Relaxed structures from a DFT study of Sb(OEt)3 adsorbed on hydroxylated α-Al2O3(0001), with 15.3 bridging OH per nm²

They can include metastable forms and reference structures, such as a clean host or a free molecule. Learned potentials proposed many of the starting structures, and made any amorphous part.

The free adsorbate (C6H15O3Sb), relaxed in r2SCAN+rVV10:
25
C6H15O3Sb
Sb -0.024 0.632 2.075
C 0.264 -3.349 0.571
C -0.229 -1.919 0.572
O 0.201 -1.291 1.778
H 1.354 -3.377 0.617
H -0.13 -3.887 1.433
H -0.058 -3.862 -0.338
H 0.163 -1.38 -0.3
H -1.324 -1.891 0.511
C -2.299 2.413 -0.45
C -2.161 0.974 -0.004
O -1.82 0.906 1.384
H -2.629 2.46 -1.49
H -1.339 2.925 -0.37
H -3.03 2.937 0.168
H -3.111 0.441 -0.113
H -1.413 0.465 -0.618
C 2.339 0.911 -1.428
C 2.129 0.765 0.063
O 0.802 1.182 0.375
H 2.187 1.947 -1.733
H 1.631 0.285 -1.975
H 3.352 0.611 -1.704
H 2.287 -0.279 0.367
H 2.856 1.381 0.609

A slab (Al49C6H36O87Sb), relaxed in r2SCAN+rVV10 with the first 35 atoms held:
179
Lattice="12.5758 0 0 -6.2879 10.891 0 0 0 31" pbc="T T F"
Al 0.001 0 5
Al 8.085 1.556 5
Al 3.594 3.112 5
Al -0.897 4.668 5
Al 7.187 6.224 5
Al 2.696 7.78 5
Al -1.796 9.335 5
O 11.002 0.59 5.137
O 1.299 1.069 5.137
O 3.871 1.453 5.137
O 6.511 2.146 5.137
O 9.383 2.625 5.137
O -0.621 3.009 5.137
O 2.019 3.702 5.137
O 4.892 4.181 5.137
O 7.464 4.565 5.137
O -2.472 5.258 5.137
O 0.401 5.737 5.137
O 2.972 6.121 5.137
O 5.612 6.814 5.137
O -4.091 7.293 5.137
O -1.519 7.677 5.137
O 1.121 8.369 5.137
O 3.994 8.848 5.137
O 6.565 9.233 5.137
O -3.37 9.925 5.137
O -0.498 10.404 5.137
O 2.074 10.789 5.137
Al 5.391 1.038 6.002
Al 0.899 2.594 6.002
Al 8.984 4.149 6.002
Al 4.492 5.705 6.002
Al 0.001 7.261 6.002
Al -4.49 8.817 6.002
Al 3.594 10.373 6.002
Al 2.696 0.519 6.28
Al 10.779 2.075 6.28
Al 6.289 3.631 6.281
Al 1.797 5.188 6.281
Al -2.693 6.742 6.281
Al 5.391 8.298 6.282
Al 0.899 9.856 6.281
O 4.272 0.068 7.282
O 6.786 0.559 7.276
O 9.598 0.932 7.278
O -0.215 1.619 7.278
O 2.297 2.116 7.28
O 5.101 2.49 7.278
O 7.873 3.177 7.277
O 10.386 3.669 7.277
O 0.613 4.045 7.28
O 3.375 4.736 7.282
O 5.89 5.226 7.278
O 8.703 5.6 7.278
O -1.114 6.29 7.278
O 1.399 6.785 7.282
O 4.207 7.155 7.28
O 6.973 7.842 7.282
O -3.089 8.34 7.282
O -0.283 8.713 7.278
O 2.479 9.401 7.281
O 4.994 9.891 7.276
O -4.772 10.266 7.282
Al -1.791 9.34 8.149
Al 6.288 10.887 8.146
Al 8.084 1.554 8.152
Al 3.592 3.114 8.152
Al -0.898 4.67 8.151
Al 7.191 6.218 8.151
Al 2.695 7.783 8.154
Al 5.389 1.044 8.616
Al 0.898 2.592 8.606
Al 8.984 4.142 8.61
Al 4.487 5.709 8.611
Al 0.004 7.268 8.61
Al -4.485 8.811 8.614
Al 3.585 10.373 8.612
O 6.7 2.054 9.443
O 8.359 0.13 9.459
O 11.19 0.461 9.465
O 1.106 0.957 9.461
O 3.861 1.676 9.475
O 9.207 2.518 9.468
O -0.617 3.211 9.468
O 2.197 3.6 9.467
O 4.703 4.076 9.462
O 7.466 4.787 9.46
O -2.281 5.127 9.466
O 0.206 5.634 9.465
O 2.965 6.357 9.467
O 5.8 6.695 9.469
O 8.308 7.181 9.467
O -1.516 7.89 9.463
O 1.298 8.272 9.48
O 3.817 8.741 9.46
O 6.571 9.441 9.469
O -3.186 9.811 9.486
O -0.695 10.299 9.466
Al 2.679 0.524 10.382
Al 10.786 2.048 10.391
Al 6.29 3.628 10.383
Al 1.789 5.216 10.38
Al -2.679 6.721 10.378
Al 5.394 8.276 10.392
Al 0.905 9.894 10.429
Al 8.076 1.587 10.725
Al 3.573 3.153 10.723
Al -0.906 4.632 10.726
Al 7.177 6.234 10.723
Al 2.687 7.828 10.721
Al -1.789 9.33 10.71
Al 6.264 10.862 10.713
O 6.918 0.494 11.532
O 4.095 0.003 11.636
H 4.843 0.634 11.591
O 9.615 1.085 11.56
O -0.42 1.486 11.637
H 0.419 1.965 11.62
O 2.39 2.054 11.593
O 5.104 2.658 11.555
O 7.668 3.11 11.62
O -2.023 3.515 11.617
H 8.41 3.738 11.641
O 0.645 4.345 11.625
O 3.166 4.69 11.606
O 6.039 5.11 11.599
H 3.92 5.302 11.641
O 8.72 5.755 11.565
O -1.329 6.156 11.629
O 1.479 6.751 11.601
O 4.208 7.308 11.569
O 6.774 7.751 11.632
O -2.911 8.207 11.612
O 2.286 9.335 11.614
O 5.147 9.746 11.613
O -4.759 10.466 11.599
H -0.48 6.614 11.666
H 7.523 8.368 11.667
O -0.273 9.019 11.658
H 3.006 9.982 11.672
H 1.075 3.525 11.884
H 0.161 8.195 11.901
H 6.393 4.823 12.443
H 1.756 6.364 12.437
H -2.496 7.9 12.422
H 5.541 9.473 12.444
H 6.832 0.347 12.482
H 9.762 1.3 12.48
H 2.647 1.758 12.487
H 5.285 2.805 12.482
H -1.64 3.264 12.461
H 8.89 6.002 12.473
H 4.36 7.573 12.476
H -4.65 10.83 12.486
H 7.679 2.383 13.933
O 2.754 0.835 14.016
H 0.492 2.217 14.038
O 5.747 0.569 14.067
H 1.849 3.354 14.119
Sb -2.142 10.302 14.153
H 5.265 2.526 14.563
C 1.285 2.607 14.681
C 5.896 1.697 14.925
C 7.352 2.109 14.939
C 2.183 1.49 15.163
H 7.97 1.286 15.303
H 0.821 3.104 15.536
H 7.497 2.968 15.599
H 1.623 0.762 15.757
H 2.981 1.877 15.801
H 5.544 1.456 15.934
O -2.275 10.462 16.142
H -1.218 8.683 16.428
C -1.374 9.669 16.898
H -0.388 10.155 16.94
H -2.886 8.975 18.263
C -1.922 9.484 18.297
H -2.066 10.454 18.775
H -1.236 8.894 18.907

A slab (Al49C6H36O87Sb), relaxed in r2SCAN+rVV10 with the first 35 atoms held:
179
Lattice="12.5758 0 0 -6.2879 10.891 0 0 0 31" pbc="T T F"
Al 0.001 0 5
Al 8.085 1.556 5
Al 3.594 3.112 5
Al -0.897 4.668 5
Al 7.187 6.224 5
Al 2.696 7.78 5
Al -1.796 9.335 5
O 11.002 0.59 5.137
O 1.299 1.069 5.137
O 3.871 1.453 5.137
O 6.511 2.146 5.137
O 9.383 2.625 5.137
O -0.621 3.009 5.137
O 2.019 3.702 5.137
O 4.892 4.181 5.137
O 7.464 4.565 5.137
O -2.472 5.258 5.137
O 0.401 5.737 5.137
O 2.972 6.121 5.137
O 5.612 6.814 5.137
O -4.091 7.293 5.137
O -1.519 7.677 5.137
O 1.121 8.369 5.137
O 3.994 8.848 5.137
O 6.565 9.233 5.137
O -3.37 9.925 5.137
O -0.498 10.404 5.137
O 2.074 10.789 5.137
Al 5.391 1.038 6.002
Al 0.899 2.594 6.002
Al 8.984 4.149 6.002
Al 4.492 5.705 6.002
Al 0.001 7.261 6.002
Al -4.49 8.817 6.002
Al 3.594 10.373 6.002
Al 2.696 0.52 6.28
Al 10.78 2.075 6.28
Al 6.289 3.631 6.283
Al 1.797 5.187 6.281
Al -2.694 6.742 6.281
Al 5.391 8.297 6.281
Al 0.899 9.856 6.28
O 4.273 0.068 7.28
O 6.787 0.559 7.276
O 9.598 0.932 7.277
O -0.217 1.619 7.276
O 2.295 2.117 7.278
O 5.101 2.489 7.282
O 7.872 3.177 7.278
O 10.385 3.67 7.277
O 0.613 4.045 7.28
O 3.374 4.735 7.284
O 5.89 5.224 7.279
O 8.702 5.6 7.28
O -1.114 6.291 7.279
O 1.399 6.785 7.281
O 4.208 7.155 7.28
O 6.975 7.84 7.281
O -3.088 8.339 7.281
O -0.283 8.714 7.28
O 2.479 9.401 7.28
O 4.993 9.892 7.274
O -4.771 10.265 7.28
Al -1.793 9.341 8.148
Al 6.289 10.886 8.143
Al 8.084 1.555 8.151
Al 3.59 3.114 8.159
Al -0.899 4.669 8.152
Al 7.189 6.216 8.155
Al 2.698 7.781 8.152
Al 5.385 1.051 8.614
Al 0.898 2.593 8.604
Al 8.982 4.144 8.613
Al 4.49 5.703 8.616
Al 0.004 7.266 8.609
Al -4.485 8.808 8.613
Al 3.589 10.372 8.608
O 8.364 0.131 9.457
O 11.188 0.461 9.465
O 1.102 0.957 9.454
O 3.847 1.669 9.466
O 6.703 2.045 9.455
O 9.21 2.518 9.466
O -0.617 3.211 9.467
O 2.195 3.596 9.472
O 4.701 4.07 9.467
O 7.467 4.787 9.465
O -2.28 5.128 9.469
O 0.207 5.634 9.465
O 2.965 6.359 9.467
O 5.802 6.697 9.466
O 8.312 7.184 9.473
O -1.513 7.891 9.467
O 1.3 8.273 9.476
O 3.815 8.742 9.459
O 6.566 9.44 9.457
O -3.177 9.806 9.48
O -0.692 10.309 9.47
Al 2.673 0.519 10.368
Al 10.788 2.046 10.389
Al 6.288 3.631 10.41
Al 1.791 5.214 10.379
Al -2.676 6.722 10.385
Al 5.395 8.276 10.388
Al 0.906 9.893 10.399
Al 8.077 1.596 10.721
Al 3.576 3.148 10.739
Al -0.904 4.631 10.725
Al 7.181 6.236 10.731
Al 2.687 7.83 10.721
Al -1.787 9.328 10.713
Al 6.269 10.858 10.709
H 4.877 0.605 11.539
O 5.107 2.698 11.545
O 4.103 0.015 11.63
O 6.91 0.499 11.566
O 9.609 1.084 11.566
O -0.419 1.481 11.637
H 0.421 1.958 11.63
O 2.38 2.053 11.603
O 7.675 3.109 11.627
O -2.019 3.51 11.618
O 0.645 4.346 11.628
O 3.16 4.696 11.602
O 6.035 5.128 11.588
H 3.927 5.294 11.633
O 8.727 5.762 11.569
O -1.323 6.155 11.633
O 1.478 6.758 11.602
O 4.207 7.316 11.568
O 6.775 7.759 11.63
O -2.892 8.213 11.638
O -0.256 9.021 11.641
O 2.288 9.352 11.609
O 5.147 9.747 11.609
H 3.028 9.98 11.649
O -4.75 10.446 11.553
H 8.412 3.741 11.653
H -0.469 6.605 11.671
H 7.516 8.388 11.656
H 1.082 3.526 11.878
H 0.169 8.189 11.872
H 7.131 0.196 12.449
H 5.312 2.371 12.429
H 1.759 6.363 12.434
H -2.445 7.889 12.426
H 5.542 9.469 12.439
H 9.752 1.35 12.474
H 2.594 1.741 12.497
H -1.625 3.262 12.458
H 6.297 4.813 12.455
H 8.885 6.009 12.479
H 4.368 7.568 12.477
H -4.593 10.729 12.47
H 12.322 0.333 13.897
O 2.433 0.52 13.952
O 5.18 1.336 14.049
H 4.882 4.026 13.966
Sb -2.076 10.506 14.156
H 6.568 3.537 14.261
C 5.571 3.61 14.704
C 0.228 0.06 14.838
H 6.706 9.874 14.843
C 1.522 0.827 15.015
H 1.332 1.906 14.976
C 5.106 2.243 15.159
H 4.079 2.298 15.537
H 5.616 4.291 15.557
H 12.115 0.285 15.656
H 1.988 0.602 15.976
H 5.73 1.869 15.976
H -3.946 8.551 16.096
O -2.163 10.621 16.155
H -1.462 8.665 16.365
C -2.113 9.397 16.869
C -3.494 8.795 17.061
H -4.151 9.499 17.574
H -3.441 7.877 17.652
H -1.653 9.605 17.841

A slab (Al49C6H36O87Sb), relaxed in r2SCAN+rVV10 with the first 35 atoms held:
179
Lattice="12.5758 0 0 -6.2879 10.891 0 0 0 31" pbc="T T F"
Al 0.001 0 5
Al 8.085 1.556 5
Al 3.594 3.112 5
Al -0.897 4.668 5
Al 7.187 6.224 5
Al 2.696 7.78 5
Al -1.796 9.335 5
O 11.002 0.59 5.137
O 1.299 1.069 5.137
O 3.871 1.453 5.137
O 6.511 2.146 5.137
O 9.383 2.625 5.137
O -0.621 3.009 5.137
O 2.019 3.702 5.137
O 4.892 4.181 5.137
O 7.464 4.565 5.137
O -2.472 5.258 5.137
O 0.401 5.737 5.137
O 2.972 6.121 5.137
O 5.612 6.814 5.137
O -4.091 7.293 5.137
O -1.519 7.677 5.137
O 1.121 8.369 5.137
O 3.994 8.848 5.137
O 6.565 9.233 5.137
O -3.37 9.925 5.137
O -0.498 10.404 5.137
O 2.074 10.789 5.137
Al 5.391 1.038 6.002
Al 0.899 2.594 6.002
Al 8.984 4.149 6.002
Al 4.492 5.705 6.002
Al 0.001 7.261 6.002
Al -4.49 8.817 6.002
Al 3.594 10.373 6.002
Al 2.695 0.52 6.28
Al 10.78 2.075 6.28
Al 6.288 3.631 6.282
Al 1.798 5.186 6.281
Al -2.695 6.742 6.281
Al 5.391 8.298 6.282
Al 0.9 9.855 6.28
O 4.276 0.063 7.28
O 6.788 0.557 7.278
O 9.597 0.933 7.278
O -0.219 1.622 7.277
O 2.296 2.116 7.275
O 5.104 2.487 7.28
O 7.869 3.178 7.279
O 10.382 3.672 7.278
O 0.613 4.046 7.278
O 3.378 4.732 7.281
O 5.891 5.225 7.28
O 8.7 5.602 7.281
O -1.114 6.29 7.281
O 1.4 6.782 7.278
O 4.21 7.156 7.279
O 6.972 7.844 7.281
O -3.092 8.339 7.28
O -0.282 8.713 7.281
O 2.48 9.4 7.28
O 4.992 9.895 7.277
O -4.772 10.267 7.281
Al -0.001 0 8.149
Al 8.085 1.556 8.15
Al -0.898 4.667 8.15
Al -1.794 9.335 8.145
Al 3.591 3.11 8.158
Al 7.187 6.221 8.155
Al 2.7 7.777 8.15
Al 5.387 1.044 8.611
Al 0.894 2.598 8.608
Al 8.978 4.15 8.613
Al 4.492 5.698 8.616
Al 0.003 7.261 8.609
Al -4.494 8.819 8.613
Al 3.592 10.373 8.61
O 1.1 0.963 9.447
O 8.363 0.121 9.464
O 11.183 0.476 9.469
O 3.855 1.658 9.457
O 6.703 2.034 9.46
O 9.202 2.521 9.465
O -0.623 3.233 9.463
O 2.203 3.589 9.463
O 4.702 4.066 9.47
O 7.464 4.791 9.468
O -2.288 5.146 9.469
O 0.215 5.633 9.467
O 2.973 6.343 9.465
O 5.799 6.701 9.468
O 8.302 7.194 9.472
O -1.52 7.899 9.461
O 1.31 8.257 9.464
O 3.808 8.743 9.466
O 6.56 9.453 9.458
O -3.177 9.813 9.48
O -0.685 10.303 9.476
Al 2.666 0.523 10.373
Al 10.783 2.07 10.387
Al 6.288 3.629 10.406
Al 1.802 5.18 10.383
Al -2.694 6.74 10.382
Al 5.392 8.296 10.386
Al 0.912 9.856 10.383
Al 12.559 0.015 10.722
Al 8.066 1.583 10.718
Al 3.574 3.119 10.739
Al -0.92 4.684 10.721
Al 7.166 6.242 10.73
Al 2.676 7.799 10.722
Al -1.803 9.343 10.71
O 5.123 2.665 11.53
O -0.257 8.871 11.546
O -4.757 10.434 11.541
O 6.931 0.452 11.603
H 4.858 0.627 11.56
O 9.603 1.099 11.571
O -0.418 1.54 11.626
O 2.429 1.993 11.573
H 0.339 2.151 11.633
O 7.669 3.098 11.629
O -2.041 3.553 11.613
O 0.621 4.215 11.57
O 3.167 4.652 11.629
O 6.031 5.122 11.597
H 3.933 5.252 11.64
O 8.714 5.78 11.572
O -1.313 6.212 11.626
O 1.552 6.668 11.615
H -0.545 6.809 11.627
O 4.216 7.326 11.57
O 6.769 7.772 11.628
O -2.909 8.233 11.648
H 7.511 8.401 11.637
O 2.273 9.322 11.63
O 5.142 9.78 11.611
H 8.419 3.715 11.657
H 3.026 9.937 11.657
O -2.172 10.89 11.662
H 7.303 0.192 12.449
H -1.636 3.265 12.434
H 1.968 6.367 12.427
H -2.447 7.867 12.408
H 5.534 9.501 12.442
H 9.756 1.378 12.473
H 2.58 1.748 12.492
H 5.296 2.451 12.454
H 0.783 4.486 12.473
H 6.326 4.804 12.452
H 8.862 6.039 12.481
H 4.386 7.584 12.475
H -0.022 9.009 12.462
H -4.55 10.706 12.451
H 4.565 4.171 13.827
O 2.387 0.336 13.978
H 7.159 9.017 13.982
O 4.983 1.525 14.097
Sb -2.038 10.583 14.193
H 0.454 0.58 14.497
H 6.174 3.821 14.506
C 5.101 3.834 14.717
C 1.323 0.042 14.892
C -5.254 9.447 14.974
C 4.64 2.455 15.133
H 3.556 2.447 15.301
H -4.419 8.921 15.443
H 4.919 4.549 15.523
H 6.433 9.265 15.583
H 1.564 0.441 15.88
H 5.116 2.153 16.072
O -2.334 10.652 16.17
H -0.738 9.331 16.452
C -1.4 10.01 17.018
H -0.749 10.765 17.48
H -2.743 8.443 17.642
C -2.129 9.226 18.09
H -2.784 9.889 18.658
H -1.423 8.76 18.781

A slab (Al49C6H36O87Sb), relaxed in r2SCAN+rVV10 with the first 35 atoms held:
179
Lattice="12.5758 0 0 -6.2879 10.891 0 0 0 31" pbc="T T F"
Al 0.001 0 5
Al 8.085 1.556 5
Al 3.594 3.112 5
Al -0.897 4.668 5
Al 7.187 6.224 5
Al 2.696 7.78 5
Al -1.796 9.335 5
O 11.002 0.59 5.137
O 1.299 1.069 5.137
O 3.871 1.453 5.137
O 6.511 2.146 5.137
O 9.383 2.625 5.137
O -0.621 3.009 5.137
O 2.019 3.702 5.137
O 4.892 4.181 5.137
O 7.464 4.565 5.137
O -2.472 5.258 5.137
O 0.401 5.737 5.137
O 2.972 6.121 5.137
O 5.612 6.814 5.137
O -4.091 7.293 5.137
O -1.519 7.677 5.137
O 1.121 8.369 5.137
O 3.994 8.848 5.137
O 6.565 9.233 5.137
O -3.37 9.925 5.137
O -0.498 10.404 5.137
O 2.074 10.789 5.137
Al 5.391 1.038 6.002
Al 0.899 2.594 6.002
Al 8.984 4.149 6.002
Al 4.492 5.705 6.002
Al 0.001 7.261 6.002
Al -4.49 8.817 6.002
Al 3.594 10.373 6.002
Al 2.695 0.52 6.281
Al 10.779 2.075 6.281
Al 6.289 3.631 6.281
Al 1.798 5.187 6.281
Al -2.694 6.742 6.281
Al 5.39 8.299 6.282
Al 0.9 9.854 6.28
O 4.273 0.064 7.281
O 6.787 0.557 7.278
O 9.596 0.933 7.279
O -0.217 1.622 7.278
O 2.298 2.114 7.278
O 5.104 2.488 7.277
O 7.87 3.179 7.277
O 10.382 3.671 7.278
O 0.614 4.045 7.278
O 3.378 4.733 7.279
O 5.891 5.226 7.279
O 8.7 5.602 7.279
O -1.114 6.29 7.28
O 1.4 6.782 7.278
O 4.209 7.156 7.28
O 6.97 7.845 7.282
O -3.092 8.341 7.283
O -0.282 8.711 7.278
O 2.479 9.4 7.28
O 4.993 9.894 7.278
O -4.774 10.267 7.282
Al -0.897 4.667 8.15
Al -1.792 9.335 8.146
Al -0.001 0 8.15
Al 8.084 1.556 8.152
Al 3.594 3.11 8.151
Al 7.188 6.223 8.152
Al 2.697 7.778 8.152
Al 5.391 1.037 8.613
Al 0.895 2.596 8.609
Al 8.98 4.147 8.61
Al 4.49 5.704 8.612
Al 0.003 7.262 8.61
Al -4.494 8.82 8.615
Al 3.588 10.373 8.614
O 6.699 2.046 9.448
O 8.356 0.12 9.464
O 11.185 0.475 9.467
O 1.104 0.961 9.456
O 3.871 1.664 9.47
O 9.198 2.519 9.466
O -0.623 3.233 9.463
O 2.206 3.593 9.458
O 4.705 4.072 9.467
O 7.464 4.79 9.464
O -2.289 5.144 9.466
O 0.213 5.632 9.466
O 2.973 6.342 9.465
O 5.796 6.7 9.471
O 8.298 7.189 9.466
O -1.522 7.898 9.46
O 1.308 8.257 9.466
O 3.81 8.743 9.466
O 6.567 9.455 9.473
O -3.191 9.818 9.493
O -0.693 10.29 9.466
Al 2.671 0.527 10.389
Al 10.78 2.072 10.388
Al 6.291 3.625 10.381
Al 1.799 5.182 10.385
Al -2.697 6.737 10.376
Al 5.39 8.296 10.392
Al 0.907 9.854 10.404
Al 12.55 0.016 10.722
Al 8.066 1.568 10.725
Al 3.571 3.126 10.724
Al -0.922 4.686 10.721
Al 7.162 6.242 10.724
Al 2.677 7.798 10.721
Al -1.803 9.342 10.708
O 6.921 0.45 11.538
H 4.825 0.638 11.625
O 9.612 1.096 11.558
O -0.416 1.548 11.622
O 2.437 2 11.563
H 0.34 2.16 11.615
O 5.116 2.644 11.564
O 7.665 3.095 11.624
O -2.048 3.557 11.609
H 8.422 3.706 11.643
O 0.619 4.213 11.565
O 3.171 4.647 11.634
O 6.04 5.104 11.61
O 8.707 5.77 11.567
O -1.322 6.211 11.626
O 1.549 6.663 11.61
H -0.562 6.817 11.638
O 4.216 7.319 11.572
O 6.765 7.762 11.634
O -2.931 8.223 11.611
O -0.269 8.872 11.569
O 2.264 9.303 11.63
O 5.146 9.776 11.619
O -4.776 10.468 11.613
H 3.923 5.263 11.655
H 7.516 8.377 11.669
H 2.988 9.947 11.687
O -2.187 10.872 11.675
H -1.661 3.266 12.438
H 6.434 4.815 12.436
H 1.949 6.377 12.434
H -2.509 7.886 12.406
H 5.56 9.492 12.437
H 6.787 0.386 12.491
H 9.769 1.292 12.481
H 2.656 1.751 12.475
H 5.258 2.897 12.476
H 0.778 4.47 12.473
H 8.873 6.024 12.474
H 4.372 7.599 12.473
H 0.033 9.041 12.462
H -4.692 10.889 12.476
H 7.72 2.209 13.869
O 2.746 0.889 14.043
H 0.598 2.414 13.994
O 5.742 0.419 14.084
H 2.039 3.439 14.096
Sb -2.246 10.288 14.173
H 5.343 2.395 14.574
C 1.395 2.757 14.658
C 5.96 1.553 14.924
C 7.428 1.92 14.881
H 8.035 1.072 15.204
C 2.197 1.583 15.175
H 0.951 3.301 15.494
H 7.626 2.76 15.55
H 1.569 0.9 15.755
H 3.004 1.915 15.833
H 5.639 1.331 15.947
O -2.346 10.472 16.163
H -1.46 8.624 16.557
H -0.418 10.031 16.793
C -1.45 9.667 16.913
C -1.846 9.711 18.373
H -2.86 9.329 18.502
H -1.82 10.739 18.739
H -1.165 9.109 18.977

The free adsorbate (C6H15O3Sb), relaxed in r2SCAN+rVV10:
25
C6H15O3Sb
Sb 0.988 -0.818 -1.516
C 2.418 2.871 -0.423
C 1.166 2.037 -0.577
O 1.362 1.084 -1.627
H 3.257 2.246 -0.116
H 2.675 3.354 -1.366
H 2.268 3.644 0.334
H 0.926 1.535 0.364
H 0.315 2.67 -0.853
C -3.126 -0.353 -0.553
C -1.7 0.131 -0.68
O -0.97 -0.795 -1.484
H -3.718 0.353 0.034
H -3.158 -1.325 -0.058
H -3.583 -0.455 -1.538
H -1.672 1.121 -1.151
H -1.239 0.222 0.311
C -0.239 -2.355 1.621
C 1.171 -2.093 1.13
O 1.266 -0.855 0.431
H -0.93 -2.443 0.781
H -0.575 -1.535 2.258
H -0.277 -3.28 2.2
H 1.865 -2.031 1.974
H 1.511 -2.931 0.502
